Relaxed surfaces of Mn2Al5 (P63/mmc)

Miller indices refer to the conventional cell with roughly a = 7.6 Å, c = 8.1 Å. A slab's termination, or an adsorbate's site, needn't be the most stable one. Unless it was free, the lattice is the bulk crystal's, which may come from another functional.

A (11-20) slab with Cl added as an adsorbate (60 Al, 1 Cl and 24 Mn atoms, net moment 0.6 μB), relaxed in r2SCAN with the first 48 atoms held:
85
Lattice="8.1364 0 0 0 13.2112 0 0 0 26.8414" pbc="T T F"
Mn 2.034 6.193 5.971
Mn 6.102 7.019 5.97
Al 4.312 5.228 6.848
Al 7.892 5.228 6.848
Al 0.244 7.984 6.848
Al 3.824 7.984 6.848
Al 2.034 3.724 6.966
Al 6.102 9.488 6.966
Al 0 0 8.146
Al 4.068 0 8.146
Al 4.389 2.684 8.201
Al 7.815 2.684 8.201
Al 0.321 10.527 8.201
Al 3.748 10.527 8.201
Mn 6.102 4.445 8.313
Mn 2.034 8.766 8.313
Mn 2.034 1.573 8.357
Mn 6.102 11.639 8.357
Al 2.034 6.142 8.487
Al 6.102 7.069 8.487
Mn 6.102 0.779 9.595
Mn 2.034 12.432 9.595
Al 2.034 3.574 9.875
Al 4.438 5.283 9.913
Al 7.767 5.283 9.913
Al 0.37 7.929 9.913
Al 3.699 7.929 9.913
Al 6.102 9.637 9.875
Al 0.401 1.303 10.526
Al 3.668 1.303 10.526
Al 4.469 11.908 10.526
Al 7.735 11.908 10.526
Al 6.102 3.059 10.616
Al 2.034 10.152 10.616
Mn 2.034 5.844 10.903
Mn 6.102 7.367 10.902
Al 6.102 0.498 12.171
Mn 2.034 2.137 12.171
Al 0.376 3.948 12.171
Al 3.692 3.948 12.171
Mn 6.102 5.025 12.171
Al 0 6.606 12.171
Al 4.068 6.606 12.171
Mn 2.034 8.186 12.171
Al 4.444 9.263 12.171
Al 7.76 9.263 12.171
Mn 6.102 11.074 12.171
Al 2.034 12.713 12.171
Mn 6.102 7.376 13.427
Mn 2.034 5.848 13.456
Al 6.102 3.061 13.727
Al 2.034 10.151 13.725
Al 0.4 1.3 13.813
Al 3.668 1.3 13.813
Al 4.47 11.909 13.816
Al 7.734 11.909 13.816
Al 4.432 5.287 14.432
Al 7.772 5.287 14.432
Al 0.367 7.935 14.429
Al 3.701 7.935 14.429
Al 2.034 3.565 14.453
Al 6.102 9.639 14.465
Mn 6.102 0.78 14.741
Mn 2.034 12.43 14.744
Al 6.102 7.073 15.836
Al 2.034 6.184 15.883
Mn 2.034 1.566 15.978
Mn 6.102 4.44 16.008
Mn 2.034 8.783 16.017
Mn 6.102 11.643 15.979
Al 4.393 2.679 16.141
Al 7.811 2.679 16.141
Al 0.317 10.529 16.146
Al 3.751 10.529 16.146
Al -0.001 0 16.197
Al 4.069 0 16.197
Al 2.034 3.691 17.361
Al 6.102 9.482 17.356
Al 4.329 5.238 17.456
Al 7.875 5.237 17.456
Al 0.259 7.972 17.483
Al 3.809 7.972 17.484
Mn 6.102 7.037 18.348
Mn 2.034 6.099 18.412
Cl 2.033 6.323 20.576

A (11-20) slab (60 Al and 24 Mn atoms), relaxed in r2SCAN with the first 48 atoms held:
84
Lattice="8.1364 0 0 0 13.2112 0 0 0 26.8414" pbc="T T F"
Mn 2.034 6.193 5.971
Mn 6.102 7.019 5.97
Al 4.312 5.228 6.848
Al 7.892 5.228 6.848
Al 0.244 7.984 6.848
Al 3.824 7.984 6.848
Al 2.034 3.724 6.966
Al 6.102 9.488 6.966
Al 0 0 8.146
Al 4.068 0 8.146
Al 4.389 2.684 8.201
Al 7.815 2.684 8.201
Al 0.321 10.527 8.201
Al 3.748 10.527 8.201
Mn 6.102 4.445 8.313
Mn 2.034 8.766 8.313
Mn 2.034 1.573 8.357
Mn 6.102 11.639 8.357
Al 2.034 6.142 8.487
Al 6.102 7.069 8.487
Mn 6.102 0.779 9.595
Mn 2.034 12.432 9.595
Al 2.034 3.574 9.875
Al 4.438 5.283 9.913
Al 7.767 5.283 9.913
Al 0.37 7.929 9.913
Al 3.699 7.929 9.913
Al 6.102 9.637 9.875
Al 0.401 1.303 10.526
Al 3.668 1.303 10.526
Al 4.469 11.908 10.526
Al 7.735 11.908 10.526
Al 6.102 3.059 10.616
Al 2.034 10.152 10.616
Mn 2.034 5.844 10.903
Mn 6.102 7.367 10.902
Al 6.102 0.498 12.171
Mn 2.034 2.137 12.171
Al 0.376 3.948 12.171
Al 3.692 3.948 12.171
Mn 6.102 5.025 12.171
Al 0 6.606 12.171
Al 4.068 6.606 12.171
Mn 2.034 8.186 12.171
Al 4.444 9.263 12.171
Al 7.76 9.263 12.171
Mn 6.102 11.074 12.171
Al 2.034 12.713 12.171
Mn 2.034 5.844 13.439
Mn 6.102 7.368 13.44
Al 6.102 3.059 13.726
Al 2.034 10.15 13.727
Al 0.399 1.304 13.815
Al 3.67 1.304 13.815
Al 4.468 11.907 13.816
Al 7.737 11.907 13.816
Al 4.439 5.283 14.426
Al 7.765 5.283 14.426
Al 0.37 7.928 14.428
Al 3.698 7.928 14.428
Al 2.034 3.574 14.465
Al 6.102 9.637 14.467
Mn 6.102 0.778 14.745
Mn 2.034 12.432 14.745
Al 2.034 6.139 15.853
Al 6.102 7.073 15.856
Mn 2.034 1.572 15.986
Mn 6.102 4.447 16.029
Mn 2.034 8.762 16.031
Mn 6.102 11.639 15.989
Al 4.39 2.685 16.139
Al 7.814 2.685 16.139
Al 0.32 10.523 16.139
Al 3.748 10.523 16.139
Al 0 -0.001 16.196
Al 4.068 0 16.196
Al 2.034 3.727 17.372
Al 6.102 9.484 17.376
Al 4.313 5.226 17.498
Al 7.89 5.225 17.498
Al 0.244 7.982 17.497
Al 3.824 7.982 17.497
Mn 2.034 6.192 18.371
Mn 6.102 7.015 18.369
